Relaxed surfaces of GaGeTi2FeCo3 (P3m1)

Miller indices refer to the conventional cell with roughly a = 3.9 Å, c = 7.7 Å. A slab's termination, or an adsorbate's site, needn't be the most stable one. Unless it was free, the lattice is the bulk crystal's, which may come from another functional.

A (0001) slab (24 Co, 8 Fe, 8 Ga, 8 Ge and 16 Ti atoms), relaxed in r2SCAN with the first 24 atoms held:
64
Lattice="6.9699 0 0 0 8.0311 0 0 0 28.6854" pbc="T T F"
Co 5.753 2.024 12.275
Co 2.269 3.999 12.275
Co 5.753 6.04 12.275
Co 2.269 8.015 12.275
Ge 6.919 0.018 12.993
Ge 3.434 1.99 12.993
Ge 6.919 4.034 12.993
Ge 3.434 6.005 12.993
Fe 1.105 2.016 13.734
Fe 4.59 4.007 13.734
Fe 1.105 6.032 13.734
Fe 4.59 8.023 13.734
Ti 5.746 2.01 14.951
Ti 2.261 4.013 14.951
Ti 5.746 6.025 14.951
Ti 2.261 8.029 14.951
Co 1.091 2.019 16.056
Co 4.576 4.005 16.056
Co 1.091 6.034 16.056
Co 4.576 8.02 16.056
Ga 6.899 0.008 16.766
Ga 3.414 2 16.766
Ga 6.899 4.023 16.766
Ga 3.414 6.016 16.766
Ti 2.299 0.022 7.565
Ti 5.784 1.986 7.565
Ti 2.299 4.038 7.565
Ti 5.784 6.001 7.565
Co 4.612 0.004 8.492
Co 1.127 2.004 8.492
Co 4.612 4.019 8.492
Co 1.127 6.02 8.492
Ga 3.452 2.013 9.087
Ga 6.937 4.01 9.087
Ga 3.452 6.029 9.087
Ga 6.937 8.026 9.087
Co 2.29 0.002 9.94
Co 5.775 2.006 9.94
Co 2.29 4.017 9.94
Co 5.775 6.022 9.94
Ti 4.6 0.004 11.068
Ti 1.115 2.004 11.068
Ti 4.6 4.019 11.068
Ti 1.115 6.019 11.068
Co 2.247 -0.001 17.586
Co 5.732 2.008 17.586
Co 2.247 4.015 17.586
Co 5.732 6.024 17.586
Ti 1.072 2.009 18.645
Ti 4.557 4.014 18.645
Ti 1.072 6.025 18.645
Ti 4.557 8.03 18.645
Co 2.277 0.047 19.985
Co 5.761 1.961 19.985
Co 2.277 4.063 19.985
Co 5.761 5.976 19.985
Ge 3.414 2.045 20.4
Ge 6.899 3.979 20.4
Ge 3.414 6.06 20.4
Ge 6.899 7.994 20.4
Fe 4.565 0.026 21.133
Fe 1.08 1.982 21.133
Fe 4.565 4.041 21.133
Fe 1.08 5.997 21.133

A (0001) slab (24 Co, 8 Fe, 8 Ga, 8 Ge and 16 Ti atoms), relaxed in r2SCAN with the first 24 atoms held:
64
Lattice="6.9699 0 0 0 8.0311 0 0 0 28.6996" pbc="T T F"
Ga 6.935 0.008 11.841
Ga 3.45 2 11.841
Ga 6.935 4.023 11.841
Ga 3.45 6.016 11.841
Co 5.772 2.015 12.633
Co 2.287 4.009 12.633
Co 5.772 6.03 12.633
Co 2.287 8.024 12.633
Ti 4.597 0.002 13.748
Ti 1.112 2.006 13.748
Ti 4.597 4.017 13.748
Ti 1.112 6.021 13.748
Co 5.753 2.024 14.951
Co 2.269 3.999 14.951
Co 5.753 6.04 14.951
Co 2.269 8.015 14.951
Ge 6.919 0.018 15.669
Ge 3.434 1.99 15.669
Ge 6.919 4.034 15.669
Ge 3.434 6.005 15.669
Fe 1.105 2.016 16.411
Fe 4.59 4.007 16.411
Fe 1.105 6.032 16.411
Fe 4.59 8.023 16.411
Co 2.32 0.083 7.714
Co 5.805 1.925 7.714
Co 2.32 4.098 7.714
Co 5.805 5.941 7.714
Ge 3.47 2.083 7.824
Ge 6.955 3.94 7.824
Ge 3.47 6.099 7.824
Ge 6.955 7.956 7.824
Fe 4.611 0.047 8.629
Fe 1.126 1.961 8.629
Fe 4.611 4.063 8.629
Fe 1.126 5.976 8.629
Ti 5.785 2.011 10.107
Ti 2.3 4.012 10.107
Ti 5.785 6.027 10.107
Ti 2.3 8.028 10.107
Co 1.128 2.015 11.062
Co 4.613 4.009 11.062
Co 1.128 6.03 11.062
Co 4.613 8.024 11.062
Ti 5.746 2.012 17.628
Ti 2.261 4.012 17.628
Ti 5.746 6.027 17.628
Ti 2.261 8.027 17.628
Co 1.089 2.015 18.737
Co 4.574 4.008 18.737
Co 1.089 6.031 18.737
Co 4.574 8.024 18.737
Ga 3.412 2.01 19.555
Ga 6.897 4.014 19.555
Ga 3.412 6.025 19.555
Ga 6.897 8.029 19.555
Co 2.253 0.004 20.194
Co 5.738 2.004 20.194
Co 2.253 4.02 20.194
Co 5.738 6.019 20.194
Ti 4.565 0.022 21.117
Ti 1.08 1.986 21.117
Ti 4.565 4.037 21.117
Ti 1.08 6.002 21.117

A (10-12) slab (24 Co, 8 Fe, 8 Ga, 8 Ge and 16 Ti atoms), relaxed in r2SCAN with the first 28 atoms held:
64
Lattice="8.0311 0 0 0 10.3375 0 0 0 24.1961" pbc="T T F"
Fe 0.008 10.138 10.046
Fe 4.024 10.138 10.046
Ti 2.01 4.125 10.81
Ti 6.025 4.125 10.81
Co 0.007 5.741 10.917
Co 4.023 5.741 10.917
Ga 2.016 7.112 11.236
Ga 6.031 7.112 11.236
Ge 3.998 1.925 11.256
Ge 8.013 1.925 11.256
Co 0.011 8.422 11.609
Co 4.026 8.422 11.609
Ti 2.006 10.027 11.721
Ti 6.021 10.027 11.721
Co 0.017 4.025 12.475
Co 4.032 4.025 12.475
Fe 1.999 2.163 12.608
Fe 6.015 2.163 12.608
Ti 4.014 6.487 13.372
Ti 8.029 6.487 13.372
Co 2.001 8.103 13.48
Co 6.016 8.103 13.48
Ge 2.026 4.286 13.819
Ge 6.041 4.286 13.819
Ga 4.008 9.474 13.798
Ga 8.023 9.474 13.798
Co 1.997 0.446 14.172
Co 6.013 0.446 14.172
Fe 2.068 7.798 7.435
Fe 6.084 7.798 7.435
Co 3.953 9.37 7.781
Co 7.968 9.37 7.781
Ge 1.964 0.078 8.266
Ge 5.98 0.078 8.266
Ga 4.008 4.941 8.393
Ga 8.023 4.941 8.393
Co 1.988 3.676 8.475
Co 6.004 3.676 8.475
Ti 3.995 2.083 8.599
Ti 8.011 2.083 8.599
Co 2.011 6.091 9.017
Co 6.026 6.091 9.017
Ti 0.015 7.585 9.293
Ti 4.031 7.585 9.293
Co 1.998 1.7 9.949
Co 6.014 1.7 9.949
Ti 4.012 2.074 14.304
Ti 8.028 2.074 14.304
Co 2.004 6.395 15.119
Co 6.019 6.395 15.119
Fe 0.011 4.583 15.238
Fe 4.027 4.583 15.238
Ti 2.012 8.935 15.869
Ti 6.028 8.935 15.869
Co 4.003 0.182 15.953
Co 8.018 0.182 15.953
Ge 0 6.989 16.164
Ge 4.015 6.989 16.164
Ga 2.002 1.357 16.564
Ga 6.018 1.357 16.564
Co 0 2.708 16.607
Co 4.016 2.708 16.607
Ti 2.003 4.267 16.607
Ti 6.019 4.267 16.607

A (01-12) slab (24 Co, 8 Fe, 8 Ga, 8 Ge and 16 Ti atoms), relaxed in r2SCAN with the first 26 atoms held:
64
Lattice="8.0311 0 0 0 10.2885 0 0 0 24.1886" pbc="T T F"
Co 1.997 5.358 10.08
Co 6.013 5.358 10.08
Ti 4.014 1.086 10.88
Ti 8.029 1.086 10.88
Co 1.991 9.706 10.924
Co 6.007 9.706 10.924
Ga 2.016 3.268 11.318
Ga 6.031 3.268 11.318
Ge 3.998 8.39 11.301
Ge 8.013 8.39 11.301
Ti 0.002 5.385 11.689
Ti 4.018 5.385 11.689
Fe 1.999 7.064 11.655
Fe 6.015 7.064 11.655
Co 2.001 1.118 12.499
Co 6.016 1.118 12.499
Co 0.011 3.009 12.655
Co 4.026 3.009 12.655
Co 0.017 7.358 13.498
Co 4.032 7.358 13.498
Ti 2.01 9.026 13.455
Ti 6.025 9.026 13.455
Ga 4.008 0.92 13.893
Ga 8.023 0.92 13.893
Ge 2.026 6.042 13.876
Ge 6.041 6.042 13.876
Co 2.037 6.121 7.418
Co 6.052 6.121 7.418
Co 3.982 7.635 7.527
Co 7.998 7.635 7.527
Co 0 1.695 8.544
Co 4.016 1.695 8.544
Ti 2.024 3.401 8.477
Ti 6.039 3.401 8.477
Ge 1.996 0.391 8.583
Ge 6.011 0.391 8.583
Ga 0.01 5.494 8.632
Ga 4.025 5.494 8.632
Fe 3.989 9.451 9.009
Fe 8.004 9.451 9.009
Ti 1.975 7.726 9.189
Ti 5.99 7.726 9.189
Co 0.004 3.494 9.928
Co 4.02 3.494 9.928
Fe 0.025 4.698 14.238
Fe 4.04 4.698 14.238
Ti 2.01 3.02 14.288
Ti 6.026 3.02 14.288
Co 4.004 9.05 15.157
Co 8.02 9.05 15.157
Co 2.004 0.612 15.299
Co 6.02 0.612 15.299
Ti 3.999 6.597 15.905
Ti 8.014 6.597 15.905
Co 2.022 5.012 16.01
Co 6.038 5.012 16.01
Ga 1.993 8.561 16.346
Ga 6.009 8.561 16.346
Ti 4.007 0.801 16.611
Ti 8.023 0.801 16.611
Ge 4.012 3.851 16.611
Ge 8.028 3.851 16.611
Fe 1.99 2.5 16.845
Fe 6.005 2.5 16.845
